Relaxed crystal structures

CuNiP2O7 (C2), relaxed in r2SCAN+U:
{"group": "C2", "cell": {"a": 6.576, "b": 8.204, "c": 4.506, "beta": 105.92}, "sites": [["Cu", "2a", 0, 0, 0], ["Ni", "2a", 0, 0.3745, 0], ["P", "4c", 0.2091, 0.6987, 0.4075], ["O", "2b", 0, 0.7406, 0.5], ["O", "4c", 0.1207, 0.1874, 0.2823], ["O", "4c", 0.1956, 0.5411, 0.2362], ["O", "4c", 0.2318, 0.8477, 0.212]]}

BaCu3Ni4(P2O7)4 (P2), relaxed in r2SCAN+U:
{"group": "P2", "cell": {"a": 6.694, "b": 8.362, "c": 9.062, "beta": 104.55}, "sites": [["Ba", "1a", 0, -0.0136, 0], ["Cu", "1b", 0, -0.0013, 0.5], ["Cu", "1c", 0.5, 0.4961, 0], ["Cu", "1d", 0.5, 0.4991, 0.5], ["Ni", "1a", 0, 0.3875, 0], ["Ni", "1b", 0, 0.372, 0.5], ["Ni", "1c", 0.5, 0.8656, 0], ["Ni", "1d", 0.5, 0.8784, 0.5], ["P", "2e", 0.2359, 0.6937, 0.2151], ["P", "2e", 0.1863, 0.6987, 0.7122], ["P", "2e", 0.7036, 0.2012, 0.2101], ["P", "2e", 0.702, 0.2137, 0.6902], ["O", "2e", 0.0148, 0.7558, 0.232], ["O", "2e", 0.5124, 0.2533, 0.2725], ["O", "2e", 0.1379, 0.2258, 0.1595], ["O", "2e", 0.1185, 0.1856, 0.6442], ["O", "2e", 0.6474, 0.6823, 0.1365], ["O", "2e", 0.6289, 0.679, 0.6224], ["O", "2e", 0.2078, 0.5412, 0.1249], ["O", "2e", 0.1543, 0.5421, 0.6325], ["O", "2e", 0.6725, 0.0448, 0.1259], ["O", "2e", 0.6954, 0.05, 0.6172], ["O", "2e", 0.3095, 0.834, 0.1386], ["O", "2e", 0.2174, 0.8414, 0.6119], ["O", "2e", 0.7245, 0.3427, 0.1055], ["O", "2e", 0.7231, 0.3507, 0.582]]}

KCu3Ni3Ga(P2O7)4 (P2), relaxed in r2SCAN+U:
{"group": "P2", "cell": {"a": 6.672, "b": 8.251, "c": 8.994, "beta": 104.5}, "sites": [["K", "1a", 0, -0.0101, 0], ["Cu", "1b", 0, -0.0012, 0.5], ["Cu", "1c", 0.5, 0.493, 0], ["Cu", "1d", 0.5, 0.5027, 0.5], ["Ni", "1a", 0, 0.383, 0], ["Ni", "1b", 0, 0.372, 0.5], ["Ga", "1c", 0.5, 0.8725, 0], ["Ni", "1d", 0.5, 0.8815, 0.5], ["P", "2e", 0.2366, 0.7013, 0.2081], ["P", "2e", 0.1799, 0.7026, 0.7159], ["P", "2e", 0.7008, 0.1977, 0.2088], ["P", "2e", 0.7068, 0.2129, 0.692], ["O", "2e", 0.0162, 0.7643, 0.225], ["O", "2e", 0.5108, 0.2512, 0.272], ["O", "2e", 0.1346, 0.2221, 0.1577], ["O", "2e", 0.12, 0.1828, 0.6464], ["O", "2e", 0.6467, 0.689, 0.133], ["O", "2e", 0.6267, 0.685, 0.6281], ["O", "2e", 0.2103, 0.5458, 0.1191], ["O", "2e", 0.1461, 0.5412, 0.6416], ["O", "2e", 0.6663, 0.0371, 0.1252], ["O", "2e", 0.6981, 0.0496, 0.6138], ["O", "2e", 0.3116, 0.8432, 0.1292], ["O", "2e", 0.2144, 0.8416, 0.6114], ["O", "2e", 0.7214, 0.3382, 0.1014], ["O", "2e", 0.725, 0.354, 0.5832]]}

RbCu3Ni4(P2O6F)(P2O7)3 (P1), relaxed in r2SCAN+U:
{"group": "P1", "cell": {"a": 6.955, "b": 8.205, "c": 9.48, "alpha": 91.52, "beta": 110.11, "gamma": 89.34}, "sites": [["Rb", "1a", 0.1311, 0.999, -0.0784], ["Cu", "1a", -0.0292, 1.001, 0.5035], ["Cu", "1a", 0.5152, 0.4978, -0.0114], ["Cu", "1a", 0.4718, 0.4982, 0.527], ["Ni", "1a", -0.0587, 0.3646, 0.026], ["Ni", "1a", 0.0061, 0.3683, 0.4932], ["Ni", "1a", 0.5762, 0.8747, 0.9704], ["Ni", "1a", 0.5444, 0.881, 0.495], ["P", "1a", 0.1836, 0.6906, 0.2389], ["P", "1a", 0.7882, 0.6657, 0.8031], ["P", "1a", 0.1784, 0.6752, 0.7191], ["P", "1a", 0.7945, 0.7046, 0.2909], ["P", "1a", 0.6744, 0.1999, 0.2105], ["P", "1a", 0.3624, 0.1969, 0.7549], ["P", "1a", 0.7364, 0.2232, 0.6824], ["P", "1a", 0.3008, 0.2103, 0.3015], ["O", "1a", -0.0014, 0.7796, 0.2675], ["O", "1a", 1.0065, 0.6294, 0.7894], ["O", "1a", 0.4985, 0.2754, 0.2652], ["O", "1a", 0.5068, 0.2736, 0.6739], ["O", "1a", 0.1256, 0.1973, 0.1541], ["O", "1a", 0.8688, 0.2252, 0.845], ["O", "1a", 0.1506, 0.1786, 0.6289], ["O", "1a", 0.8651, 0.1771, 0.3523], ["O", "1a", 0.6347, 0.6919, 0.132], ["O", "1a", 0.3705, 0.6908, 0.8631], ["O", "1a", 0.6319, 0.6824, 0.6421], ["O", "1a", 0.3631, 0.6849, 0.3844], ["O", "1a", 0.1252, 0.5434, 0.1419], ["O", "1a", 0.744, 0.5193, 0.8801], ["O", "1a", 0.2039, 0.5337, 0.6225], ["O", "1a", 0.8429, 0.5463, 0.3661], ["O", "1a", 0.6007, 0.0429, 0.1265], ["O", "1a", 0.4532, 0.0339, 0.8086], ["O", "1a", 0.7377, 0.0523, 0.6151], ["O", "1a", 0.352, 0.0506, 0.3815], ["F", "1a", 0.2506, 0.8207, 0.1512], ["O", "1a", 0.8007, 0.8207, 0.8948], ["O", "1a", 0.1215, 0.8339, 0.6398], ["O", "1a", 0.7498, 0.8446, 0.3866], ["O", "1a", 0.7134, 0.3362, 0.1144], ["O", "1a", 0.3461, 0.3188, 0.8736], ["O", "1a", 0.7687, 0.3585, 0.5852], ["O", "1a", 0.2656, 0.3516, 0.401]]}

KCu3Ni3Ga(P2O7)4 (P1), relaxed in r2SCAN+U:
{"group": "P1", "cell": {"a": 6.711, "b": 8.254, "c": 9.01, "alpha": 90.25, "beta": 104.81, "gamma": 89.04}, "sites": [["K", "1a", -0.0115, 0.9903, 1.0055], ["Cu", "1a", -0.0115, 0.9986, 0.5108], ["Cu", "1a", 0.5133, 0.4874, 0.978], ["Cu", "1a", 0.4993, 0.5036, 0.4995], ["Ni", "1a", -0.004, 0.3822, 0.004], ["Ni", "1a", 0.0001, 0.3709, 0.4978], ["Ga", "1a", 0.4942, 0.8708, 0.0023], ["Ni", "1a", 0.5286, 0.882, 0.4873], ["P", "1a", 0.2318, 0.7016, 0.209], ["P", "1a", 0.7561, 0.7009, 0.7937], ["P", "1a", 0.1717, 0.6951, 0.7204], ["P", "1a", 0.8211, 0.7072, 0.2859], ["P", "1a", 0.699, 0.2027, 0.2074], ["P", "1a", 0.2991, 0.1905, 0.791], ["P", "1a", 0.7117, 0.2093, 0.6931], ["P", "1a", 0.3027, 0.2174, 0.3076], ["O", "1a", 0.0199, 0.7731, 0.2374], ["O", "1a", 0.984, 0.7509, 0.7931], ["O", "1a", 0.5124, 0.2703, 0.2675], ["O", "1a", 0.493, 0.2317, 0.7292], ["O", "1a", 0.1406, 0.2206, 0.1587], ["O", "1a", 0.8711, 0.224, 0.8423], ["O", "1a", 0.1227, 0.1812, 0.6436], ["O", "1a", 0.879, 0.1838, 0.3509], ["O", "1a", 0.652, 0.6971, 0.1346], ["O", "1a", 0.3548, 0.6814, 0.8669], ["O", "1a", 0.6326, 0.686, 0.6262], ["O", "1a", 0.3796, 0.6854, 0.3694], ["O", "1a", 0.1914, 0.547, 0.1208], ["O", "1a", 0.7684, 0.5437, 0.8815], ["O", "1a", 0.1377, 0.5331, 0.6476], ["O", "1a", 0.8563, 0.5456, 0.3599], ["O", "1a", 0.6526, 0.0423, 0.1251], ["O", "1a", 0.322, 0.0294, 0.8735], ["O", "1a", 0.7199, 0.0455, 0.6166], ["O", "1a", 0.3318, 0.054, 0.3855], ["O", "1a", 0.3027, 0.8397, 0.1256], ["O", "1a", 0.6789, 0.845, 0.8692], ["O", "1a", 0.1928, 0.8335, 0.6152], ["O", "1a", 0.7807, 0.8458, 0.391], ["O", "1a", 0.7273, 0.3386, 0.098], ["O", "1a", 0.2844, 0.3323, 0.8979], ["O", "1a", 0.719, 0.3503, 0.5831], ["O", "1a", 0.275, 0.3559, 0.4173]]}

TlCu3Ni3Ga(P2O7)4 (P1), relaxed in r2SCAN+U:
{"group": "P1", "cell": {"a": 6.767, "b": 8.304, "c": 9.042, "alpha": 89.93, "beta": 75.07, "gamma": 88.86}, "sites": [["Tl", "1a", 0, 0, 0], ["Cu", "1a", 0.4704, 0.5177, 0.9484], ["Cu", "1a", 0.4785, 0.4943, 0.4826], ["Cu", "1a", 0.9946, 0.0001, 0.5], ["Ni", "1a", 0.4462, 0.1144, 0.4693], ["Ni", "1a", 0.9824, 0.627, 0.4813], ["Ni", "1a", 0.9962, 0.6104, 0.9927], ["Ga", "1a", 0.4886, 0.1288, 0.9882], ["P", "1a", 0.156, 0.2879, 0.275], ["P", "1a", 0.2316, 0.2973, 0.7764], ["P", "1a", 0.2682, 0.7879, 0.6766], ["P", "1a", 0.2896, 0.7911, 0.1934], ["P", "1a", 0.673, 0.773, 0.2949], ["P", "1a", 0.6798, 0.8115, 0.7739], ["P", "1a", 0.7486, 0.2981, 0.1974], ["P", "1a", 0.8159, 0.3069, 0.7069], ["O", "1a", 0.0027, 0.2542, 0.7807], ["O", "1a", 0.1058, 0.8123, 0.3329], ["O", "1a", 0.107, 0.7651, 0.8236], ["O", "1a", 0.1315, 0.4511, 0.3457], ["O", "1a", 0.197, 0.1502, 0.3799], ["O", "1a", 0.224, 0.4532, 0.8663], ["O", "1a", 0.2553, 0.9518, 0.6035], ["O", "1a", 0.2577, 0.6615, 0.079], ["O", "1a", 0.2645, 0.6491, 0.565], ["O", "1a", 0.3159, 0.29, 0.1206], ["O", "1a", 0.3177, 0.1545, 0.8453], ["O", "1a", 0.3477, 0.3126, 0.6081], ["O", "1a", 0.3565, 0.9495, 0.1168], ["O", "1a", 0.4674, 0.7121, 0.2559], ["O", "1a", 0.4846, 0.7715, 0.714], ["O", "1a", 0.59, 0.3142, 0.3525], ["O", "1a", 0.6325, 0.3213, 0.8526], ["O", "1a", 0.6377, 0.938, 0.3678], ["O", "1a", 0.6582, 0.9729, 0.8546], ["O", "1a", 0.678, 0.1634, 0.1109], ["O", "1a", 0.6938, 0.6715, 0.8804], ["O", "1a", 0.706, 0.6395, 0.4062], ["O", "1a", 0.7965, 0.1686, 0.6026], ["O", "1a", 0.8021, 0.449, 0.108], ["O", "1a", 0.8348, 0.7666, 0.1461], ["O", "1a", 0.85, 0.4677, 0.634], ["O", "1a", 0.8549, 0.8187, 0.6261], ["O", "1a", 0.9473, 0.2264, 0.2424]]}

KCu3Ni3Sc(P2O7)4 (P1), relaxed in r2SCAN+U:
{"group": "P1", "cell": {"a": 6.745, "b": 8.343, "c": 9.105, "alpha": 90.24, "beta": 104.52, "gamma": 88.99}, "sites": [["K", "1a", -0.013, 0.9881, 0.0138], ["Cu", "1a", -0.0231, 0.9994, 0.5254], ["Cu", "1a", 0.5193, 0.4807, 0.9578], ["Cu", "1a", 0.501, 0.4995, 0.4991], ["Ni", "1a", -0.0067, 0.3783, 0.0072], ["Ni", "1a", 0.0034, 0.3727, 0.4955], ["Sc", "1a", 0.494, 0.874, 0.0055], ["Ni", "1a", 0.5251, 0.8794, 0.4899], ["P", "1a", 0.2235, 0.6945, 0.2189], ["P", "1a", 0.7612, 0.6953, 0.7895], ["P", "1a", 0.1802, 0.6901, 0.7143], ["P", "1a", 0.8226, 0.7105, 0.3003], ["P", "1a", 0.7018, 0.2157, 0.2098], ["P", "1a", 0.2892, 0.1968, 0.7879], ["P", "1a", 0.7082, 0.2094, 0.6964], ["P", "1a", 0.3083, 0.2183, 0.3061], ["O", "1a", 0.0282, 0.7742, 0.2636], ["O", "1a", 0.9896, 0.7344, 0.7867], ["O", "1a", 0.5128, 0.2829, 0.2656], ["O", "1a", 0.4879, 0.2314, 0.73], ["O", "1a", 0.1468, 0.2184, 0.1588], ["O", "1a", 0.8644, 0.2204, 0.8455], ["O", "1a", 0.1169, 0.1855, 0.6409], ["O", "1a", 0.8782, 0.1946, 0.3509], ["O", "1a", 0.6666, 0.7046, 0.148], ["O", "1a", 0.3589, 0.6746, 0.8598], ["O", "1a", 0.6323, 0.6822, 0.626], ["O", "1a", 0.385, 0.6794, 0.3711], ["O", "1a", 0.1666, 0.5428, 0.1338], ["O", "1a", 0.7673, 0.5405, 0.8793], ["O", "1a", 0.1575, 0.5329, 0.6355], ["O", "1a", 0.8476, 0.5511, 0.3756], ["O", "1a", 0.6522, 0.0575, 0.1281], ["O", "1a", 0.3086, 0.0396, 0.8714], ["O", "1a", 0.7169, 0.0471, 0.6192], ["O", "1a", 0.3473, 0.0555, 0.3799], ["O", "1a", 0.2894, 0.8246, 0.1272], ["O", "1a", 0.6917, 0.8386, 0.866], ["O", "1a", 0.197, 0.835, 0.6172], ["O", "1a", 0.7792, 0.8504, 0.4021], ["O", "1a", 0.731, 0.3477, 0.0985], ["O", "1a", 0.2754, 0.3392, 0.8921], ["O", "1a", 0.7181, 0.3491, 0.5891], ["O", "1a", 0.2764, 0.3517, 0.417]]}

KCu3Ni3Sc(P2O7)4 (P2), relaxed in r2SCAN+U:
{"group": "P2", "cell": {"a": 7.04, "b": 8.338, "c": 8.911, "beta": 112.32}, "sites": [["K", "1a", 0, -0.0209, 0], ["Cu", "1d", 0.5, 0.0039, 0.5], ["Cu", "2e", 0.2368, 0.5023, 0.7453], ["Sc", "1a", 0, 0.3816, 0], ["Ni", "1d", 0.5, 0.377, 0.5], ["Ni", "2e", 0.2589, 0.8725, 0.7383], ["P", "2e", 0.3288, 0.6994, 0.097], ["P", "2e", 0.81, 0.7044, 0.6203], ["P", "2e", 0.5433, 0.203, 0.8394], ["P", "2e", 0.0569, 0.2034, 0.3549], ["O", "2e", 0.2154, 0.7564, 0.2143], ["O", "1c", 0.5, 0.2211, 0], ["O", "1b", 0, 0.2705, 0.5], ["O", "2e", 0.2256, 0.22, 0.1021], ["O", "2e", 0.7075, 0.1911, 0.5773], ["O", "2e", 0.4467, 0.6724, 0.7905], ["O", "2e", 0.955, 0.6917, 0.329], ["O", "2e", 0.2272, 0.5438, 0.0169], ["O", "2e", 0.7141, 0.5453, 0.5615], ["O", "2e", 0.4722, 0.043, 0.759], ["O", "2e", 0.9535, 0.048, 0.2906], ["O", "2e", 0.2941, 0.8339, 0.9789], ["O", "2e", 0.7185, 0.8464, 0.5056], ["O", "2e", 0.4345, 0.3452, 0.7302], ["O", "2e", 0.9714, 0.345, 0.2338]]}

BaCu3Ni4(P2O7)4 (P2), relaxed in r2SCAN+U:
{"group": "P2", "cell": {"a": 7.045, "b": 8.38, "c": 8.924, "beta": 112.56}, "sites": [["Ba", "1a", 0, -0.0178, 0], ["Cu", "1d", 0.5, 0.0057, 0.5], ["Cu", "2e", 0.2348, 0.4995, 0.7542], ["Ni", "1a", 0, 0.3843, 0], ["Ni", "1d", 0.5, 0.3765, 0.5], ["Ni", "2e", 0.262, 0.8715, 0.7354], ["P", "2e", 0.3321, 0.6883, 0.0989], ["P", "2e", 0.8082, 0.703, 0.6175], ["P", "2e", 0.5453, 0.208, 0.8408], ["P", "2e", 0.0563, 0.2062, 0.3538], ["O", "2e", 0.2216, 0.7512, 0.217], ["O", "1c", 0.5, 0.2292, 0], ["O", "1b", 0, 0.2667, 0.5], ["O", "2e", 0.2241, 0.2246, 0.1002], ["O", "2e", 0.7078, 0.19, 0.5777], ["O", "2e", 0.4419, 0.6681, 0.789], ["O", "2e", 0.9567, 0.6945, 0.3287], ["O", "2e", 0.2304, 0.5361, 0.0185], ["O", "2e", 0.7127, 0.5457, 0.5562], ["O", "2e", 0.4779, 0.0446, 0.7656], ["O", "2e", 0.9523, 0.0499, 0.2873], ["O", "2e", 0.296, 0.8244, 0.9804], ["O", "2e", 0.7167, 0.8471, 0.5053], ["O", "2e", 0.4313, 0.3448, 0.7273], ["O", "2e", 0.9733, 0.3468, 0.2353]]}

KCu3Ni3In(P2O7)4 (P2), relaxed in r2SCAN+U:
{"group": "P2", "cell": {"a": 7.057, "b": 8.341, "c": 8.938, "beta": 112.42}, "sites": [["K", "1a", 0, -0.0225, 0], ["Cu", "1d", 0.5, 0.0043, 0.5], ["Cu", "2e", 0.2375, 0.5031, 0.743], ["In", "1a", 0, 0.385, 0], ["Ni", "1d", 0.5, 0.377, 0.5], ["Ni", "2e", 0.257, 0.8736, 0.7398], ["P", "2e", 0.3306, 0.6996, 0.0974], ["P", "2e", 0.8103, 0.7037, 0.6209], ["P", "2e", 0.5423, 0.2043, 0.8398], ["P", "2e", 0.058, 0.2022, 0.3552], ["O", "2e", 0.2111, 0.7508, 0.2111], ["O", "1c", 0.5, 0.2277, 0], ["O", "1b", 0, 0.2655, 0.5], ["O", "2e", 0.2268, 0.2139, 0.1035], ["O", "2e", 0.7068, 0.191, 0.5766], ["O", "2e", 0.4458, 0.675, 0.7882], ["O", "2e", 0.9551, 0.6921, 0.3295], ["O", "2e", 0.2362, 0.5431, 0.0136], ["O", "2e", 0.7144, 0.5451, 0.5603], ["O", "2e", 0.4664, 0.045, 0.7597], ["O", "2e", 0.9564, 0.0468, 0.2884], ["O", "2e", 0.2956, 0.8347, 0.9803], ["O", "2e", 0.7181, 0.8467, 0.5086], ["O", "2e", 0.4373, 0.3472, 0.7301], ["O", "2e", 0.9708, 0.3459, 0.2375]]}

BaCu3Ni3Mn(P2O7)4 (P2), relaxed in r2SCAN+U:
{"group": "P2", "cell": {"a": 7.091, "b": 8.382, "c": 8.985, "beta": 112.7}, "sites": [["Ba", "1a", 0, -0.0147, 0], ["Cu", "1d", 0.5, 0.0063, 0.5], ["Cu", "2e", 0.2343, 0.5019, 0.7524], ["Mn", "1a", 0, 0.3952, 0], ["Ni", "1d", 0.5, 0.3771, 0.5], ["Ni", "2e", 0.2573, 0.8742, 0.7349], ["P", "2e", 0.3377, 0.694, 0.0977], ["P", "2e", 0.8073, 0.7031, 0.621], ["P", "2e", 0.5401, 0.2079, 0.8389], ["P", "2e", 0.0579, 0.2047, 0.3552], ["O", "2e", 0.2178, 0.7478, 0.2112], ["O", "1c", 0.5, 0.2247, 0], ["O", "1b", 0, 0.2606, 0.5], ["O", "2e", 0.2313, 0.2247, 0.1062], ["O", "2e", 0.7071, 0.191, 0.5764], ["O", "2e", 0.4392, 0.6745, 0.7863], ["O", "2e", 0.9589, 0.6954, 0.3273], ["O", "2e", 0.2443, 0.5415, 0.0123], ["O", "2e", 0.7123, 0.5457, 0.5603], ["O", "2e", 0.4687, 0.0462, 0.7609], ["O", "2e", 0.9578, 0.0478, 0.2869], ["O", "2e", 0.2995, 0.8324, 0.9823], ["O", "2e", 0.7158, 0.847, 0.5101], ["O", "2e", 0.428, 0.3468, 0.7283], ["O", "2e", 0.9717, 0.3454, 0.239]]}

KLuCu3Ni3(P2O7)4 (P2), relaxed in r2SCAN+U:
{"group": "P2", "cell": {"a": 7.092, "b": 8.347, "c": 8.97, "beta": 112.44}, "sites": [["K", "1a", 0, -0.0218, 0], ["Cu", "1d", 0.5, 0.0039, 0.5], ["Cu", "2e", 0.2367, 0.5043, 0.7431], ["Lu", "1a", 0, 0.3876, 0], ["Ni", "1d", 0.5, 0.3771, 0.5], ["Ni", "2e", 0.2539, 0.8745, 0.7398], ["P", "2e", 0.3353, 0.7029, 0.0967], ["P", "2e", 0.8091, 0.7035, 0.6232], ["P", "2e", 0.5383, 0.2025, 0.8381], ["P", "2e", 0.0593, 0.2013, 0.3563], ["O", "2e", 0.2108, 0.7491, 0.2083], ["O", "1c", 0.5, 0.2205, 0], ["O", "1b", 0, 0.2631, 0.5], ["O", "2e", 0.2326, 0.215, 0.1073], ["O", "2e", 0.7064, 0.1914, 0.5757], ["O", "2e", 0.4431, 0.6787, 0.7866], ["O", "2e", 0.9572, 0.6921, 0.3281], ["O", "2e", 0.244, 0.5473, 0.0112], ["O", "2e", 0.714, 0.5445, 0.5634], ["O", "2e", 0.4608, 0.0448, 0.7554], ["O", "2e", 0.9598, 0.0457, 0.289], ["O", "2e", 0.2988, 0.8401, 0.9821], ["O", "2e", 0.7174, 0.8459, 0.5113], ["O", "2e", 0.4334, 0.3471, 0.7314], ["O", "2e", 0.9717, 0.3439, 0.2385]]}

KCu3Ni3Sc(P2O7)4 (P2), relaxed in HSEsol:
{"group": "P2", "cell": {"a": 6.977, "b": 8.265, "c": 8.851, "beta": 112.23}, "sites": [["K", "1a", 0, -0.0214, 0], ["Cu", "1d", 0.5, 0.0039, 0.5], ["Cu", "2e", 0.2362, 0.5023, 0.7444], ["Sc", "1a", 0, 0.3815, 0], ["Ni", "1d", 0.5, 0.377, 0.5], ["Ni", "2e", 0.258, 0.8725, 0.7394], ["P", "2e", 0.3297, 0.6994, 0.097], ["P", "2e", 0.8097, 0.7045, 0.6199], ["P", "2e", 0.5426, 0.2032, 0.839], ["P", "2e", 0.0578, 0.2029, 0.3546], ["O", "2e", 0.2166, 0.7557, 0.2149], ["O", "1c", 0.5, 0.2225, 0], ["O", "1b", 0, 0.2681, 0.5], ["O", "2e", 0.2253, 0.2195, 0.1032], ["O", "2e", 0.7056, 0.1909, 0.577], ["O", "2e", 0.4447, 0.6727, 0.7912], ["O", "2e", 0.9543, 0.6914, 0.3286], ["O", "2e", 0.2278, 0.5432, 0.017], ["O", "2e", 0.7137, 0.5446, 0.5606], ["O", "2e", 0.4698, 0.0425, 0.7592], ["O", "2e", 0.9547, 0.0466, 0.2897], ["O", "2e", 0.2939, 0.8343, 0.9784], ["O", "2e", 0.7175, 0.8469, 0.5053], ["O", "2e", 0.4337, 0.3458, 0.7296], ["O", "2e", 0.971, 0.3452, 0.2339]]}

KCu3Ni3Sc(P2O7)4 (P1), relaxed in r2SCAN+U:
{"group": "P1", "cell": {"a": 7.06, "b": 8.355, "c": 8.872, "alpha": 90.08, "beta": 112.25, "gamma": 89.7}, "sites": [["K", "1a", -0.0014, 0.9825, 0.0083], ["Cu", "1a", 0.4899, 0.0067, 0.4693], ["Cu", "1a", 0.2484, 0.4962, 0.7736], ["Cu", "1a", 0.7617, 0.499, 0.2441], ["Ni", "1a", 0.0027, 0.3795, 0.0019], ["Ni", "1a", 0.5012, 0.378, 0.4991], ["Sc", "1a", 0.2624, 0.8805, 0.7402], ["Ni", "1a", 0.7403, 0.8726, 0.2597], ["P", "1a", 0.3275, 0.695, 0.0982], ["P", "1a", 0.6772, 0.6933, 0.9057], ["P", "1a", 0.8036, 0.7075, 0.6155], ["P", "1a", 0.1869, 0.7003, 0.38], ["P", "1a", 0.5579, 0.2096, 0.8424], ["P", "1a", 0.4519, 0.2077, 0.1574], ["P", "1a", 0.0565, 0.2051, 0.3538], ["P", "1a", 0.9442, 0.2144, 0.6472], ["O", "1a", 0.219, 0.7562, 0.2171], ["O", "1a", 0.7768, 0.757, 0.7815], ["O", "1a", 0.5122, 0.2215, 0.0037], ["O", "1a", 0.01, 0.2733, 0.504], ["O", "1a", 0.2237, 0.2191, 0.0931], ["O", "1a", 0.7853, 0.2191, 0.8995], ["O", "1a", 0.7125, 0.1992, 0.5773], ["O", "1a", 0.293, 0.1888, 0.4192], ["O", "1a", 0.4487, 0.667, 0.7967], ["O", "1a", 0.5534, 0.6721, 0.2062], ["O", "1a", 0.9533, 0.6914, 0.3263], ["O", "1a", 0.0378, 0.701, 0.6666], ["O", "1a", 0.227, 0.543, 0.0137], ["O", "1a", 0.78, 0.5408, 0.9855], ["O", "1a", 0.7105, 0.5495, 0.5545], ["O", "1a", 0.2846, 0.5428, 0.4384], ["O", "1a", 0.4766, 0.0498, 0.7597], ["O", "1a", 0.5253, 0.0462, 0.242], ["O", "1a", 0.9544, 0.0478, 0.2964], ["O", "1a", 0.0478, 0.0553, 0.7115], ["O", "1a", 0.2904, 0.8324, 0.9786], ["O", "1a", 0.7025, 0.8323, 0.0187], ["O", "1a", 0.712, 0.8507, 0.5004], ["O", "1a", 0.2787, 0.8415, 0.4982], ["O", "1a", 0.4422, 0.3481, 0.7316], ["O", "1a", 0.5621, 0.3475, 0.269], ["O", "1a", 0.9715, 0.3446, 0.2333], ["O", "1a", 0.0316, 0.3521, 0.7689]]}
